Relaxed surfaces of AgSbS2 (C2/c)

Miller indices refer to the conventional cell with roughly a = 12.9 Å, b = 4.4 Å, c = 13.2 Å, beta = 98.5°. A slab's termination, or an adsorbate's site, needn't be the most stable one. Unless it was free, the lattice is the bulk crystal's, which may come from another functional.

A (102) slab (24 Ag, 48 S and 24 Sb atoms), relaxed in r2SCAN+rVV10 with the first 32 atoms held:
96
Lattice="4.462 0 0 0 30.5271 0 0 0 28.6412" pbc="T T F"
S 1.414 5.646 12.655
S 1.576 9.356 12.739
S 3.048 20.909 12.655
S 2.886 24.62 12.739
Sb 4.318 7.537 12.936
Sb 0.144 22.8 12.936
Ag 0 3.745 12.957
Ag 4.377 11.377 12.957
Sb 4.318 15.217 12.977
Ag 0 19.009 12.957
Ag 0.085 26.64 12.957
Sb 0.144 30.48 12.977
S 1.576 13.397 13.174
S 2.886 28.661 13.174
S 3.048 1.844 13.259
S 1.414 17.108 13.259
S 3.646 11.405 15.383
S 0.817 26.669 15.383
S 3.807 15.116 15.467
S 0.655 30.379 15.467
Ag 2.316 1.873 15.684
Sb 2.375 5.713 15.705
Ag 2.231 9.504 15.684
Sb 2.087 13.296 15.664
Ag 2.146 17.136 15.684
Sb 2.087 20.976 15.705
Ag 2.231 24.768 15.684
Sb 2.375 28.56 15.664
S 0.655 3.893 15.902
S 3.807 19.157 15.902
S 0.817 7.604 15.986
S 3.646 22.867 15.986
S 3.003 12.816 6.868
S 1.459 28.08 6.868
S 3.073 9.272 7.417
S 1.39 24.535 7.417
Sb 0.001 3.716 7.49
Sb 4.461 18.979 7.49
Ag 0.136 7.452 7.605
Ag 4.326 22.715 7.605
S 1.668 1.82 7.692
S 1.582 5.558 7.745
S 2.794 17.084 7.692
S 2.88 20.822 7.745
Sb 4.447 11.252 7.861
Sb 0.015 26.515 7.861
Ag 3.863 14.708 8.057
Ag 0.599 29.972 8.057
S 3.9 3.661 9.927
S 0.562 18.924 9.927
S 0.781 15.195 10.046
S 3.682 30.459 10.046
Sb 2.152 1.866 10.151
Ag 2.065 5.62 10.22
Sb 2.084 9.347 10.155
Ag 2.189 13.288 10.196
Sb 2.31 17.13 10.151
Ag 2.397 20.883 10.22
Sb 2.378 24.61 10.155
Ag 2.273 28.551 10.196
S 3.826 7.594 10.46
S 3.582 11.355 10.481
S 0.636 22.857 10.46
S 0.88 26.619 10.481
S 3.111 1.894 18.16
S 2.867 5.656 18.181
S 1.351 17.158 18.16
S 1.595 20.919 18.181
Ag 0.166 7.63 18.421
Ag 4.42 15.225 18.445
Ag 4.296 22.893 18.421
Ag 0.042 30.489 18.445
Sb 0.147 3.903 18.487
Sb 0.079 11.383 18.49
Sb 4.315 19.166 18.487
Sb 4.383 26.647 18.49
S 3.012 13.318 18.595
S 1.451 28.581 18.595
S 2.793 9.589 18.714
S 1.669 24.853 18.714
Ag 1.632 13.805 20.584
Ag 2.83 29.069 20.584
Sb 2.246 1.998 20.78
Sb 2.216 17.261 20.78
S 0.649 7.691 20.896
S 0.563 11.429 20.949
S 3.813 22.955 20.896
S 3.899 26.693 20.949
Ag 2.095 5.798 21.036
Ag 2.367 21.061 21.036
S 3.621 3.978 21.225
Sb 2.23 9.534 21.151
S 0.842 19.241 21.225
Sb 2.232 24.797 21.151
S 3.69 0.433 21.774
S 0.772 15.697 21.774
